Relaxed structures from a DFT study of an adlayer of OH on Si-terminated MnP-type RhSi(011) (axes b < a < c)

They can include metastable forms and reference structures, such as a clean host or a free molecule. Learned potentials proposed many of the starting structures, and made any amorphous part.

A slab (H8O8Rh48Si48), relaxed in rev-vdW-DF2 with the first 48 atoms held:
112
Lattice="13.2151 0 0 -5.5688 11.9845 0 0 0 22.5" pbc="T T F"
Si 12.645 1.027 6
Si 5.431 1.414 6
Si 7.949 4.023 6
Si 0.735 4.41 6
Si 3.253 7.019 6
Si 9.255 7.406 6
Si -1.443 10.016 6
Si 4.559 10.403 6
Rh 10.353 0.718 6.726
Rh 1.421 2.201 6.726
Rh 5.657 3.714 6.726
Rh 9.94 5.197 6.726
Rh 0.961 6.71 6.726
Rh 5.244 8.194 6.726
Rh -3.735 9.707 6.726
Rh 0.548 11.19 6.726
Rh 3.475 0.243 6.992
Rh 7.711 1.756 6.992
Rh -1.221 3.239 6.992
Rh 3.015 4.752 6.992
Rh 7.298 6.235 6.992
Rh -1.681 7.748 6.992
Rh 2.602 9.231 6.992
Rh 6.838 10.744 6.992
Si 3.701 2.543 7.718
Si 9.702 2.93 7.718
Si -0.995 5.539 7.718
Si 5.006 5.926 7.718
Si 7.524 8.535 7.718
Si 0.31 8.922 7.718
Si 2.828 11.531 7.718
Si -4.386 11.918 7.718
Si 0.161 2.173 8.795
Si 6.162 2.559 8.795
Si 8.68 5.169 8.795
Si 1.466 5.556 8.795
Si 3.984 8.165 8.795
Si -3.23 8.552 8.795
Si -0.712 11.161 8.795
Si 5.289 11.548 8.795
Rh 6.848 0.35 9.521
Rh 11.084 1.863 9.521
Rh 2.152 3.346 9.521
Rh 6.388 4.859 9.521
Rh -2.544 6.343 9.521
Rh 1.692 7.856 9.521
Rh 5.975 9.339 9.521
Rh -3.004 10.852 9.521
Rh 4.241 1.393 9.713
Rh 8.433 2.936 9.715
Rh -0.457 4.387 9.714
Rh 3.735 5.93 9.711
Rh 8.065 7.384 9.712
Rh -0.962 8.928 9.707
Rh 3.369 10.381 9.711
Rh 7.558 11.924 9.712
Si 9.111 0.724 10.467
Si 1.947 1.079 10.469
Si 4.421 3.718 10.469
Si 10.461 4.073 10.482
Si -0.278 6.713 10.461
Si 5.771 7.07 10.468
Si 8.239 9.711 10.466
Si 1.075 10.067 10.464
Si 5.663 0.444 11.722
Si 11.665 0.829 11.716
Si 0.968 3.439 11.722
Si 6.979 3.823 11.73
Si 9.486 6.427 11.724
Si 2.277 6.82 11.723
Si 4.791 9.425 11.723
Si -2.427 9.82 11.72
Rh 3.315 0.189 12.195
Rh 7.728 1.588 12.204
Rh -1.375 3.188 12.204
Rh 3.033 4.584 12.193
Rh 7.141 6.177 12.195
Rh -1.667 7.586 12.178
Rh 2.442 9.176 12.196
Rh 6.854 10.576 12.194
Rh 0.716 1.161 12.425
Rh 5.013 2.638 12.428
Rh 0.312 5.636 12.417
Rh 4.541 7.151 12.426
Rh 8.833 8.627 12.419
Rh -0.161 10.145 12.414
Rh 4.137 11.617 12.417
Rh 9.247 4.153 12.456
Si 9.914 1.949 13.293
Si 2.745 2.327 13.283
Si 5.215 4.966 13.284
Si -1.952 5.329 13.302
Si 0.508 7.957 13.274
Si 6.57 8.317 13.282
Si -4.184 10.957 13.281
Si 1.865 11.309 13.272
O 10.144 1.867 14.939
O 2.713 2.481 14.943
O 5.349 4.997 14.946
O -2.037 5.509 14.945
O 0.565 7.869 14.938
O 6.528 8.463 14.944
O -4.033 10.972 14.942
O 1.709 11.341 14.937
H 10.232 0.976 15.318
H -1.465 6.21 15.314
H 7.401 0.226 15.357
H 2.311 1.731 15.42
H 4.783 4.353 15.412
H 6.183 7.679 15.411
H 0.969 8.636 15.384
H -4.552 10.287 15.404

A slab (H10O10Rh48Si48), relaxed in rev-vdW-DF2 with the first 48 atoms held:
116
Lattice="13.2151 0 0 -5.5688 11.9845 0 0 0 22.5" pbc="T T F"
Si 12.645 1.027 6
Si 5.431 1.414 6
Si 7.949 4.023 6
Si 0.735 4.41 6
Si 3.253 7.019 6
Si 9.255 7.406 6
Si -1.443 10.016 6
Si 4.559 10.403 6
Rh 10.353 0.718 6.726
Rh 1.421 2.201 6.726
Rh 5.657 3.714 6.726
Rh 9.94 5.197 6.726
Rh 0.961 6.71 6.726
Rh 5.244 8.194 6.726
Rh -3.735 9.707 6.726
Rh 0.548 11.19 6.726
Rh 3.475 0.243 6.992
Rh 7.711 1.756 6.992
Rh -1.221 3.239 6.992
Rh 3.015 4.752 6.992
Rh 7.298 6.235 6.992
Rh -1.681 7.748 6.992
Rh 2.602 9.231 6.992
Rh 6.838 10.744 6.992
Si 3.701 2.543 7.718
Si 9.702 2.93 7.718
Si -0.995 5.539 7.718
Si 5.006 5.926 7.718
Si 7.524 8.535 7.718
Si 0.31 8.922 7.718
Si 2.828 11.531 7.718
Si -4.386 11.918 7.718
Si 0.161 2.173 8.795
Si 6.162 2.559 8.795
Si 8.68 5.169 8.795
Si 1.466 5.556 8.795
Si 3.984 8.165 8.795
Si -3.23 8.552 8.795
Si -0.712 11.161 8.795
Si 5.289 11.548 8.795
Rh 6.848 0.35 9.521
Rh 11.084 1.863 9.521
Rh 2.152 3.346 9.521
Rh 6.388 4.859 9.521
Rh -2.544 6.343 9.521
Rh 1.692 7.856 9.521
Rh 5.975 9.339 9.521
Rh -3.004 10.852 9.521
Rh 4.234 1.388 9.704
Rh 8.431 2.93 9.713
Rh -0.463 4.38 9.709
Rh 8.071 7.381 9.699
Rh -0.96 8.923 9.712
Rh 3.359 10.373 9.712
Rh 7.563 11.927 9.743
Rh 3.757 5.959 9.838
Si -0.283 6.712 10.447
Si 9.123 0.714 10.475
Si 1.949 1.081 10.484
Si 4.424 3.704 10.482
Si 10.459 4.067 10.466
Si 5.815 7.085 10.468
Si 8.235 9.721 10.453
Si 1.066 10.068 10.474
Si 0.912 3.375 11.642
Si 5.66 0.433 11.716
Si 6.953 3.803 11.727
Si 9.478 6.386 11.707
Si 2.232 6.779 11.685
Si 4.763 9.424 11.654
Si -2.398 9.789 11.702
Si 11.689 0.763 11.759
Rh 3.324 0.152 12.17
Rh 7.725 1.572 12.192
Rh -1.401 3.141 12.189
Rh 2.951 4.539 12.193
Rh 7.11 6.181 12.201
Rh -1.664 7.544 12.185
Rh 2.421 9.145 12.19
Rh 6.829 10.471 12.241
Rh 8.869 8.592 12.345
Rh 4.969 2.62 12.441
Rh 9.221 4.13 12.429
Rh 0.296 5.588 12.386
Rh 4.455 7.141 12.371
Rh -0.151 10.133 12.442
Rh 4.128 11.591 12.431
Rh 0.744 1.146 12.469
Si -4.165 10.89 13.244
Si 9.914 1.934 13.291
Si 5.234 4.948 13.251
Si -1.965 5.284 13.275
Si 0.493 7.926 13.271
Si 1.864 11.304 13.281
Si 6.806 8.256 13.597
Si 2.767 1.956 13.714
O 2.544 3.64 14.185
O 5.203 8.044 14.25
H 1.643 3.825 14.522
O 5.203 5.103 14.919
O -2.035 5.442 14.941
O 0.654 7.901 14.933
O -3.931 10.783 14.896
O 1.846 11.467 14.941
O 10.028 1.962 14.954
H 5.2 7.351 14.951
H 8.322 7.554 15.146
O 7.636 8.244 15.086
O 2.85 1.395 15.27
H -4.422 10.037 15.305
H 2.67 0.436 15.374
H 9.464 1.308 15.411
H 4.537 4.534 15.352
H 10.816 4.659 15.398
H 0.063 7.269 15.383
H 1.461 10.715 15.427

A slab (H10O10Rh48Si48), relaxed in rev-vdW-DF2 with the first 48 atoms held:
116
Lattice="13.2151 0 0 -5.5688 11.9845 0 0 0 22.5" pbc="T T F"
Si 12.645 1.027 6
Si 5.431 1.414 6
Si 7.949 4.023 6
Si 0.735 4.41 6
Si 3.253 7.019 6
Si 9.255 7.406 6
Si -1.443 10.016 6
Si 4.559 10.403 6
Rh 10.353 0.718 6.726
Rh 1.421 2.201 6.726
Rh 5.657 3.714 6.726
Rh 9.94 5.197 6.726
Rh 0.961 6.71 6.726
Rh 5.244 8.194 6.726
Rh -3.735 9.707 6.726
Rh 0.548 11.19 6.726
Rh 3.475 0.243 6.992
Rh 7.711 1.756 6.992
Rh -1.221 3.239 6.992
Rh 3.015 4.752 6.992
Rh 7.298 6.235 6.992
Rh -1.681 7.748 6.992
Rh 2.602 9.231 6.992
Rh 6.838 10.744 6.992
Si 3.701 2.543 7.718
Si 9.702 2.93 7.718
Si -0.995 5.539 7.718
Si 5.006 5.926 7.718
Si 7.524 8.535 7.718
Si 0.31 8.922 7.718
Si 2.828 11.531 7.718
Si -4.386 11.918 7.718
Si 0.161 2.173 8.795
Si 6.162 2.559 8.795
Si 8.68 5.169 8.795
Si 1.466 5.556 8.795
Si 3.984 8.165 8.795
Si -3.23 8.552 8.795
Si -0.712 11.161 8.795
Si 5.289 11.548 8.795
Rh 6.848 0.35 9.521
Rh 11.084 1.863 9.521
Rh 2.152 3.346 9.521
Rh 6.388 4.859 9.521
Rh -2.544 6.343 9.521
Rh 1.692 7.856 9.521
Rh 5.975 9.339 9.521
Rh -3.004 10.852 9.521
Rh 4.232 1.385 9.713
Rh 8.432 2.929 9.717
Rh -0.463 4.377 9.716
Rh 8.069 7.378 9.694
Rh -0.961 8.924 9.71
Rh 3.355 10.369 9.709
Rh 7.566 11.933 9.746
Rh 3.756 5.96 9.835
Si 8.237 9.721 10.437
Si 9.116 0.709 10.472
Si 1.958 1.082 10.487
Si 4.428 3.713 10.452
Si 10.458 4.064 10.472
Si -0.284 6.707 10.452
Si 5.81 7.086 10.469
Si 1.058 10.071 10.473
Si 4.753 9.406 11.647
Si 5.651 0.443 11.73
Si 11.645 0.753 11.737
Si 0.904 3.373 11.666
Si 6.961 3.791 11.703
Si 9.483 6.378 11.702
Si 2.224 6.756 11.693
Si -2.402 9.8 11.701
Rh 3.297 0.178 12.218
Rh 7.741 1.56 12.203
Rh -1.414 3.133 12.201
Rh 2.965 4.524 12.19
Rh 7.117 6.184 12.194
Rh -1.669 7.556 12.177
Rh 2.408 9.134 12.178
Rh 6.822 10.461 12.219
Rh 8.868 8.585 12.328
Rh 0.689 1.113 12.449
Rh 5.024 2.669 12.389
Rh 9.219 4.129 12.44
Rh 0.28 5.583 12.395
Rh 4.444 7.127 12.378
Rh -0.159 10.141 12.447
Rh 4.118 11.567 12.425
Si 5.245 4.968 13.212
Si -4.197 10.855 13.245
Si 9.904 1.913 13.297
Si -1.981 5.282 13.284
Si 0.481 7.916 13.267
Si 1.855 11.288 13.288
Si 6.798 8.248 13.578
Si 2.492 1.718 13.861
O 2.675 3.41 14.094
O 5.195 8.092 14.249
H 3.307 3.706 14.79
O 5.092 4.91 14.904
O -2.112 5.43 14.944
O 0.593 7.806 14.929
O -4.011 10.716 14.907
O 9.957 1.803 14.963
H 5.182 7.469 15.008
O 1.775 11.328 14.953
H 8.382 7.607 15.076
O 7.604 8.195 15.086
H -1.495 6.081 15.331
H -4.54 9.974 15.28
H 7.897 0.031 15.371
O 2.569 1.258 15.436
H 10.502 2.478 15.407
H 5.856 4.548 15.388
H 1.007 8.574 15.365
H 2.351 0.307 15.57

A slab (H10O10Rh48Si48), relaxed in rev-vdW-DF2 with the first 48 atoms held:
116
Lattice="13.2151 0 0 -5.5688 11.9845 0 0 0 22.5" pbc="T T F"
Si 12.645 1.027 6
Si 5.431 1.414 6
Si 7.949 4.023 6
Si 0.735 4.41 6
Si 3.253 7.019 6
Si 9.255 7.406 6
Si -1.443 10.016 6
Si 4.559 10.403 6
Rh 10.353 0.718 6.726
Rh 1.421 2.201 6.726
Rh 5.657 3.714 6.726
Rh 9.94 5.197 6.726
Rh 0.961 6.71 6.726
Rh 5.244 8.194 6.726
Rh -3.735 9.707 6.726
Rh 0.548 11.19 6.726
Rh 3.475 0.243 6.992
Rh 7.711 1.756 6.992
Rh -1.221 3.239 6.992
Rh 3.015 4.752 6.992
Rh 7.298 6.235 6.992
Rh -1.681 7.748 6.992
Rh 2.602 9.231 6.992
Rh 6.838 10.744 6.992
Si 3.701 2.543 7.718
Si 9.702 2.93 7.718
Si -0.995 5.539 7.718
Si 5.006 5.926 7.718
Si 7.524 8.535 7.718
Si 0.31 8.922 7.718
Si 2.828 11.531 7.718
Si -4.386 11.918 7.718
Si 0.161 2.173 8.795
Si 6.162 2.559 8.795
Si 8.68 5.169 8.795
Si 1.466 5.556 8.795
Si 3.984 8.165 8.795
Si -3.23 8.552 8.795
Si -0.712 11.161 8.795
Si 5.289 11.548 8.795
Rh 6.848 0.35 9.521
Rh 11.084 1.863 9.521
Rh 2.152 3.346 9.521
Rh 6.388 4.859 9.521
Rh -2.544 6.343 9.521
Rh 1.692 7.856 9.521
Rh 5.975 9.339 9.521
Rh -3.004 10.852 9.521
Rh 4.237 1.391 9.707
Rh 8.431 2.929 9.697
Rh 3.735 5.919 9.714
Rh 8.057 7.381 9.714
Rh -0.966 8.931 9.712
Rh 3.365 10.387 9.736
Rh 7.555 11.912 9.708
Rh -0.441 4.421 9.835
Si 1.95 1.075 10.443
Si 9.117 0.721 10.466
Si 4.423 3.709 10.471
Si 10.45 4.07 10.485
Si -0.286 6.761 10.471
Si 5.76 7.075 10.481
Si 8.239 9.7 10.47
Si 1.07 10.068 10.475
Si 11.642 0.766 11.628
Si 2.301 6.791 11.649
Si 5.623 0.433 11.706
Si 0.953 3.413 11.687
Si 6.956 3.821 11.71
Si 9.461 6.43 11.714
Si 4.762 9.433 11.745
Si -2.435 9.787 11.723
Rh 7.681 1.582 12.135
Rh 3.295 0.165 12.177
Rh -1.383 3.099 12.211
Rh 3.024 4.559 12.194
Rh 7.132 6.168 12.2
Rh -1.725 7.529 12.168
Rh 2.423 9.117 12.222
Rh 6.835 10.563 12.196
Rh 0.693 1.145 12.38
Rh 4.994 2.631 12.437
Rh 9.231 4.104 12.447
Rh 0.327 5.585 12.376
Rh 4.533 7.138 12.448
Rh 8.814 8.633 12.444
Rh -0.176 10.114 12.432
Rh 4.123 11.662 12.461
Si -2 5.325 13.232
Si 1.826 11.349 13.238
Si 2.729 2.291 13.27
Si 5.214 4.952 13.289
Si 6.544 8.317 13.298
Si -4.197 10.952 13.28
Si 9.604 1.891 13.623
Si 0.866 8.409 13.833
O 11.229 2.265 14.245
O 0.67 6.73 14.178
H 11.777 1.463 14.379
H -0.033 6.515 14.838
O 2.642 2.406 14.934
O -1.814 5.458 14.901
O -4.056 11.022 14.945
O 1.648 11.504 14.894
O 5.363 4.982 14.951
O 6.507 8.439 14.962
O 8.856 1.783 15.147
H 7.699 0.309 15.243
H 2.335 1.587 15.369
H 4.835 4.309 15.419
H -1.946 4.622 15.385
H 6.138 7.657 15.414
O 0.713 8.949 15.379
H -4.519 10.31 15.424
H 0.941 9.902 15.495
H 9.421 2.007 15.906

A slab (H10O10Rh48Si48), relaxed in rev-vdW-DF2 with the first 48 atoms held:
116
Lattice="13.2151 0 0 -5.5688 11.9845 0 0 0 22.5" pbc="T T F"
Si 12.645 1.027 6
Si 5.431 1.414 6
Si 7.949 4.023 6
Si 0.735 4.41 6
Si 3.253 7.019 6
Si 9.255 7.406 6
Si -1.443 10.016 6
Si 4.559 10.403 6
Rh 10.353 0.718 6.726
Rh 1.421 2.201 6.726
Rh 5.657 3.714 6.726
Rh 9.94 5.197 6.726
Rh 0.961 6.71 6.726
Rh 5.244 8.194 6.726
Rh -3.735 9.707 6.726
Rh 0.548 11.19 6.726
Rh 3.475 0.243 6.992
Rh 7.711 1.756 6.992
Rh -1.221 3.239 6.992
Rh 3.015 4.752 6.992
Rh 7.298 6.235 6.992
Rh -1.681 7.748 6.992
Rh 2.602 9.231 6.992
Rh 6.838 10.744 6.992
Si 3.701 2.543 7.718
Si 9.702 2.93 7.718
Si -0.995 5.539 7.718
Si 5.006 5.926 7.718
Si 7.524 8.535 7.718
Si 0.31 8.922 7.718
Si 2.828 11.531 7.718
Si -4.386 11.918 7.718
Si 0.161 2.173 8.795
Si 6.162 2.559 8.795
Si 8.68 5.169 8.795
Si 1.466 5.556 8.795
Si 3.984 8.165 8.795
Si -3.23 8.552 8.795
Si -0.712 11.161 8.795
Si 5.289 11.548 8.795
Rh 6.848 0.35 9.521
Rh 11.084 1.863 9.521
Rh 2.152 3.346 9.521
Rh 6.388 4.859 9.521
Rh -2.544 6.343 9.521
Rh 1.692 7.856 9.521
Rh 5.975 9.339 9.521
Rh -3.004 10.852 9.521
Rh 4.228 1.381 9.711
Rh 8.429 2.925 9.735
Rh -0.461 4.38 9.713
Rh 3.733 5.923 9.75
Rh 8.057 7.372 9.708
Rh 3.369 10.377 9.705
Rh 7.57 11.934 9.724
Rh -0.933 8.964 9.782
Si 8.24 9.703 10.437
Si 9.105 0.725 10.466
Si 1.948 1.089 10.482
Si 4.423 3.718 10.454
Si 10.461 4.067 10.471
Si -0.27 6.706 10.452
Si 5.771 7.063 10.471
Si 1.099 10.087 10.486
Si 5.62 0.424 11.658
Si 11.653 0.806 11.707
Si 0.93 3.395 11.672
Si 6.956 3.72 11.718
Si 9.458 6.367 11.709
Si 2.273 6.8 11.714
Si 4.767 9.389 11.706
Si -2.464 9.752 11.683
Rh 3.264 0.143 12.202
Rh -1.396 3.165 12.198
Rh 2.992 4.568 12.193
Rh 7.122 6.123 12.189
Rh -1.694 7.508 12.173
Rh 2.404 9.173 12.204
Rh 6.847 10.54 12.158
Rh 7.7 1.457 12.257
Rh 0.694 1.137 12.45
Rh 4.995 2.618 12.374
Rh 9.208 4.1 12.428
Rh 0.308 5.608 12.402
Rh 4.535 7.132 12.445
Rh 8.809 8.559 12.377
Rh -0.263 10.106 12.406
Rh 4.171 11.582 12.369
Si 5.25 4.936 13.215
Si -4.234 10.848 13.248
Si 9.916 1.928 13.287
Si -1.964 5.284 13.283
Si 0.491 7.916 13.269
Si 6.556 8.299 13.261
Si 2.11 11.252 13.614
Si 2.513 1.729 13.842
O 2.703 3.418 14.088
O 0.508 11.025 14.264
H 3.372 3.698 14.76
O 10.048 1.86 14.945
O 5.135 4.728 14.895
O -2.012 5.442 14.944
O 0.57 8.023 14.94
O 6.519 8.515 14.926
O -4.046 10.741 14.917
H 0.522 10.346 14.978
H 3.693 10.664 15.141
O 2.901 11.233 15.123
H 9.543 1.111 15.331
H 5.865 4.233 15.309
H -4.636 10.085 15.337
O 2.622 1.258 15.412
H 10.876 4.654 15.418
H -0.01 7.393 15.409
H 6.126 7.776 15.425
H 2.384 0.313 15.548

A slab (H12O12Rh48Si48), relaxed in rev-vdW-DF2 with the first 48 atoms held:
120
Lattice="13.2151 0 0 -5.5688 11.9845 0 0 0 22.5" pbc="T T F"
Si 12.645 1.027 6
Si 5.431 1.414 6
Si 7.949 4.023 6
Si 0.735 4.41 6
Si 3.253 7.019 6
Si 9.255 7.406 6
Si -1.443 10.016 6
Si 4.559 10.403 6
Rh 10.353 0.718 6.726
Rh 1.421 2.201 6.726
Rh 5.657 3.714 6.726
Rh 9.94 5.197 6.726
Rh 0.961 6.71 6.726
Rh 5.244 8.194 6.726
Rh -3.735 9.707 6.726
Rh 0.548 11.19 6.726
Rh 3.475 0.243 6.992
Rh 7.711 1.756 6.992
Rh -1.221 3.239 6.992
Rh 3.015 4.752 6.992
Rh 7.298 6.235 6.992
Rh -1.681 7.748 6.992
Rh 2.602 9.231 6.992
Rh 6.838 10.744 6.992
Si 3.701 2.543 7.718
Si 9.702 2.93 7.718
Si -0.995 5.539 7.718
Si 5.006 5.926 7.718
Si 7.524 8.535 7.718
Si 0.31 8.922 7.718
Si 2.828 11.531 7.718
Si -4.386 11.918 7.718
Si 0.161 2.173 8.795
Si 6.162 2.559 8.795
Si 8.68 5.169 8.795
Si 1.466 5.556 8.795
Si 3.984 8.165 8.795
Si -3.23 8.552 8.795
Si -0.712 11.161 8.795
Si 5.289 11.548 8.795
Rh 6.848 0.35 9.521
Rh 11.084 1.863 9.521
Rh 2.152 3.346 9.521
Rh 6.388 4.859 9.521
Rh -2.544 6.343 9.521
Rh 1.692 7.856 9.521
Rh 5.975 9.339 9.521
Rh -3.004 10.852 9.521
Rh 4.235 1.383 9.726
Rh 8.431 2.926 9.715
Rh 8.062 7.376 9.7
Rh -0.962 8.922 9.707
Rh 3.355 10.37 9.734
Rh -0.449 4.419 9.777
Rh 3.755 5.945 9.798
Rh 7.58 11.946 9.801
Si 8.239 9.705 10.447
Si 9.106 0.714 10.476
Si 1.964 1.085 10.508
Si 4.456 3.69 10.496
Si 10.437 4.078 10.462
Si -0.278 6.735 10.486
Si 5.79 7.082 10.469
Si 1.072 10.069 10.464
Si 0.885 3.343 11.627
Si 2.196 6.714 11.641
Si 5.611 0.49 11.718
Si 11.636 0.702 11.707
Si 6.929 3.784 11.701
Si 9.475 6.39 11.711
Si 4.68 9.38 11.653
Si -2.422 9.783 11.684
Rh 3.256 0.071 12.185
Rh 7.734 1.559 12.204
Rh 11.743 3.088 12.173
Rh 2.931 4.444 12.197
Rh 7.089 6.177 12.195
Rh -1.64 7.538 12.21
Rh 2.322 9.056 12.235
Rh 6.779 10.393 12.225
Rh 0.613 1.093 12.438
Rh 9.195 4.131 12.438
Rh 0.276 5.475 12.408
Rh 4.397 7.098 12.369
Rh 8.863 8.587 12.361
Rh -0.173 10.185 12.383
Rh 4.1 11.552 12.43
Rh 5.019 2.719 12.509
Si 9.878 1.92 13.301
Si 5.216 5.01 13.299
Si -2.006 5.27 13.275
Si -4.217 10.878 13.261
Si 1.826 11.307 13.276
Si 0.339 8.109 13.613
Si 6.776 8.247 13.604
Si 2.697 3.214 14.174
O 5.17 8.021 14.24
O 1.427 2.046 14.274
O 0.761 6.557 14.349
O 3.928 2.182 14.732
H 1.603 1.348 14.943
H 5.191 7.31 14.926
O -4.05 10.882 14.924
O 1.745 11.404 14.937
O 10.059 1.925 14.958
O 5.2 5.202 14.974
O -1.946 5.418 14.952
H 0.034 6.336 14.982
O 7.569 8.253 15.11
O -0.035 8.849 15.102
H -0.848 9.389 15.083
H 2.04 5.088 15.214
H 8.332 7.649 15.156
H 4.602 2.571 15.318
H 1.301 10.628 15.341
H 9.531 1.255 15.432
H 10.992 4.614 15.431
H 4.33 4.972 15.383
H -4.575 10.172 15.353
O 2.534 4.278 15.465

A slab (H12O12Rh48Si48), relaxed in rev-vdW-DF2 with the first 48 atoms held:
120
Lattice="13.2151 0 0 -5.5688 11.9845 0 0 0 22.5" pbc="T T F"
Si 12.645 1.027 6
Si 5.431 1.414 6
Si 7.949 4.023 6
Si 0.735 4.41 6
Si 3.253 7.019 6
Si 9.255 7.406 6
Si -1.443 10.016 6
Si 4.559 10.403 6
Rh 10.353 0.718 6.726
Rh 1.421 2.201 6.726
Rh 5.657 3.714 6.726
Rh 9.94 5.197 6.726
Rh 0.961 6.71 6.726
Rh 5.244 8.194 6.726
Rh -3.735 9.707 6.726
Rh 0.548 11.19 6.726
Rh 3.475 0.243 6.992
Rh 7.711 1.756 6.992
Rh -1.221 3.239 6.992
Rh 3.015 4.752 6.992
Rh 7.298 6.235 6.992
Rh -1.681 7.748 6.992
Rh 2.602 9.231 6.992
Rh 6.838 10.744 6.992
Si 3.701 2.543 7.718
Si 9.702 2.93 7.718
Si -0.995 5.539 7.718
Si 5.006 5.926 7.718
Si 7.524 8.535 7.718
Si 0.31 8.922 7.718
Si 2.828 11.531 7.718
Si -4.386 11.918 7.718
Si 0.161 2.173 8.795
Si 6.162 2.559 8.795
Si 8.68 5.169 8.795
Si 1.466 5.556 8.795
Si 3.984 8.165 8.795
Si -3.23 8.552 8.795
Si -0.712 11.161 8.795
Si 5.289 11.548 8.795
Rh 6.848 0.35 9.521
Rh 11.084 1.863 9.521
Rh 2.152 3.346 9.521
Rh 6.388 4.859 9.521
Rh -2.544 6.343 9.521
Rh 1.692 7.856 9.521
Rh 5.975 9.339 9.521
Rh -3.004 10.852 9.521
Rh 4.238 1.389 9.731
Rh 8.43 2.922 9.717
Rh 8.059 7.374 9.702
Rh -0.963 8.915 9.707
Rh 3.349 10.368 9.73
Rh -0.449 4.415 9.776
Rh 3.751 5.936 9.81
Rh 7.569 11.936 9.788
Si 8.23 9.701 10.44
Si 9.105 0.708 10.478
Si 1.95 1.093 10.492
Si 4.441 3.705 10.491
Si 10.436 4.078 10.46
Si -0.275 6.729 10.486
Si 5.786 7.079 10.48
Si 1.068 10.063 10.462
Si 0.882 3.325 11.618
Si 2.202 6.685 11.643
Si 4.659 9.36 11.631
Si 5.633 0.435 11.663
Si 11.603 0.679 11.697
Si 6.933 3.778 11.688
Si 9.467 6.376 11.713
Si -2.424 9.75 11.685
Rh 3.228 0.049 12.176
Rh 7.735 1.541 12.208
Rh 11.735 3.075 12.164
Rh 7.079 6.171 12.206
Rh -1.644 7.516 12.208
Rh 2.319 9.032 12.23
Rh 6.761 10.37 12.22
Rh 2.93 4.391 12.253
Rh 0.569 1.071 12.4
Rh 9.188 4.117 12.432
Rh 0.281 5.455 12.405
Rh 4.392 7.067 12.386
Rh 8.857 8.579 12.354
Rh -0.184 10.158 12.38
Rh 4.085 11.526 12.439
Rh 5.053 2.682 12.45
Si -4.255 10.874 13.241
Si 9.873 1.908 13.296
Si 5.202 4.951 13.307
Si -2.008 5.255 13.277
Si 1.814 11.284 13.275
Si 0.355 8.09 13.591
Si 6.763 8.206 13.6
O 3.659 1.481 13.956
Si 2.659 2.933 14.092
O 1.157 2.107 14.306
O 0.816 6.556 14.278
O 5.152 7.996 14.279
H 4.636 8.823 14.389
H 4.086 1.157 14.773
O -4.065 10.907 14.908
O 1.626 11.382 14.93
H 1.168 1.458 15.04
O 10.065 1.932 14.955
O 5.226 4.991 14.994
O -1.98 5.384 14.953
H 0.206 6.289 15.004
H 8.404 7.696 15.079
O 7.552 8.17 15.106
O -0.017 8.89 15.059
H -0.967 9.079 15.174
H 1.127 10.611 15.282
H 9.51 1.294 15.441
H 10.951 4.57 15.412
H 5.448 5.871 15.355
H -4.596 10.213 15.351
O 2.983 3.445 15.62
H 3.732 4.086 15.658
